Relaxed surfaces of CoGa2Al6 (P-62m)

Miller indices refer to the conventional cell with roughly a = 6.9 Å, c = 3.5 Å. A slab's termination, or an adsorbate's site, needn't be the most stable one. Unless it was free, the lattice is the bulk crystal's, which may come from another functional.

A (10-10) slab (12 Al, 2 Co and 4 Ga atoms), relaxed in r2SCAN:
18
Lattice="3.5242 0 0 0 6.7906 0 0 0 24.1698" pbc="T T F"
Ga 1.762 3.361 6.998
Al 0 5.262 7.2
Al 1.762 0.899 7.68
Co 0 0.041 9.036
Al 0 2.581 9.143
Al 1.762 5.11 9.198
Al 1.762 0.872 10.515
Ga 1.762 3.423 11.158
Al 0 5.613 11.269
Al 0 2.218 12.9
Ga 1.762 0.028 13.012
Al 1.762 4.267 13.655
Al 1.762 1.715 14.972
Al 0 5.976 15.027
Co 0 3.436 15.133
Al 1.762 4.294 16.49
Al 0 1.867 16.97
Ga 1.762 6.756 17.171

A (10-10) slab with F added as an adsorbate (24 Al, 4 Co, 1 F and 8 Ga atoms), relaxed in r2SCAN with the first 18 atoms held:
37
Lattice="-7.0485 0 0 -3.5242 -6.7906 0 0 0 24.1698" pbc="T T F"
Ga -8.811 -3.43 5.748
Ga -5.286 -3.43 5.748
Al -7.048 -1.528 5.95
Al -3.524 -1.528 5.95
Al -8.811 -5.892 6.43
Al -5.286 -5.892 6.43
Co -7.048 -6.75 7.786
Co -3.524 -6.75 7.786
Al -7.048 -4.21 7.893
Al -3.524 -4.21 7.893
Al -5.286 -1.681 7.948
Al -1.762 -1.681 7.948
Al -8.811 -5.919 9.265
Al -5.286 -5.919 9.265
Ga -5.286 -3.367 9.908
Ga -1.762 -3.367 9.908
Al -7.048 -1.178 10.019
Al -3.524 -1.178 10.019
Al -7.067 -4.539 11.662
Ga -8.798 -6.778 11.765
Ga -5.291 -6.726 11.799
Al -3.523 -4.631 11.779
Al -1.776 -2.479 12.388
Al -5.278 -2.559 12.468
Al -8.722 -5.138 13.766
Al -5.432 -5.027 13.797
Al -7.037 -0.79 13.846
Al -3.544 -0.85 13.78
Co -3.413 -3.382 13.933
Co -7.157 -3.286 13.905
Al -5.24 -2.54 15.223
Al -1.803 -2.429 15.455
Al -3.563 -5.143 15.633
Al -7.195 -4.623 15.936
Ga -5.6 -6.719 15.991
Ga -5.129 -0.067 15.972
F -8.231 -3.429 16.918

A (10-10) slab with F added as an adsorbate (24 Al, 4 Co, 1 F and 8 Ga atoms), relaxed in r2SCAN with the first 18 atoms held:
37
Lattice="-7.0485 0 0 -3.5242 -6.7906 0 0 0 24.1698" pbc="T T F"
Ga -8.811 -3.43 5.748
Ga -5.286 -3.43 5.748
Al -7.048 -1.528 5.95
Al -3.524 -1.528 5.95
Al -8.811 -5.892 6.43
Al -5.286 -5.892 6.43
Co -7.048 -6.75 7.786
Co -3.524 -6.75 7.786
Al -7.048 -4.21 7.893
Al -3.524 -4.21 7.893
Al -5.286 -1.681 7.948
Al -1.762 -1.681 7.948
Al -8.811 -5.919 9.265
Al -5.286 -5.919 9.265
Ga -5.286 -3.367 9.908
Ga -1.762 -3.367 9.908
Al -7.048 -1.178 10.019
Al -3.524 -1.178 10.019
Al -3.524 -4.554 11.681
Ga -8.797 -6.735 11.776
Ga -5.3 -6.735 11.776
Al -7.048 -4.609 11.769
Al -5.27 -2.514 12.419
Al -1.779 -2.514 12.419
Al -7.048 -0.812 13.688
Al -8.921 -5.048 13.804
Al -5.176 -5.048 13.804
Co -7.048 -3.38 13.9
Al -3.524 -0.736 13.861
Co -3.524 -3.276 13.952
Al -5.347 -2.414 15.218
Al -1.702 -2.414 15.218
Al -7.048 -5.113 15.669
Ga -9.057 -6.784 15.947
Ga -5.04 -6.784 15.947
Al -3.524 -4.622 16.01
F -3.524 -3.866 17.505

A (10-10) slab (24 Al, 4 Co and 8 Ga atoms), relaxed in r2SCAN with the first 18 atoms held:
36
Lattice="-7.0485 0 0 -3.5242 -6.7906 0 0 0 24.1698" pbc="T T F"
Ga -8.811 -3.43 5.748
Ga -5.286 -3.43 5.748
Al -7.048 -1.528 5.95
Al -3.524 -1.528 5.95
Al -8.811 -5.892 6.43
Al -5.286 -5.892 6.43
Co -7.048 -6.75 7.786
Co -3.524 -6.75 7.786
Al -7.048 -4.21 7.893
Al -3.524 -4.21 7.893
Al -5.286 -1.681 7.948
Al -1.762 -1.681 7.948
Al -8.811 -5.919 9.265
Al -5.286 -5.919 9.265
Ga -5.286 -3.367 9.908
Ga -1.762 -3.367 9.908
Al -7.048 -1.178 10.019
Al -3.524 -1.178 10.019
Al -7.05 -4.562 11.687
Al -3.523 -4.569 11.691
Ga -8.81 -6.756 11.784
Ga -5.287 -6.761 11.78
Al -5.284 -2.519 12.433
Al -1.765 -2.523 12.437
Al -5.291 -5.08 13.745
Al -8.807 -5.069 13.752
Al -7.05 -0.802 13.805
Al -3.523 -0.801 13.81
Co -7.042 -3.346 13.911
Co -3.531 -3.35 13.91
Al -5.286 -2.478 15.279
Al -1.763 -2.486 15.27
Al -7.042 -4.909 15.761
Al -3.53 -4.917 15.754
Ga -5.284 -0.023 15.973
Ga -1.764 -0.031 15.976
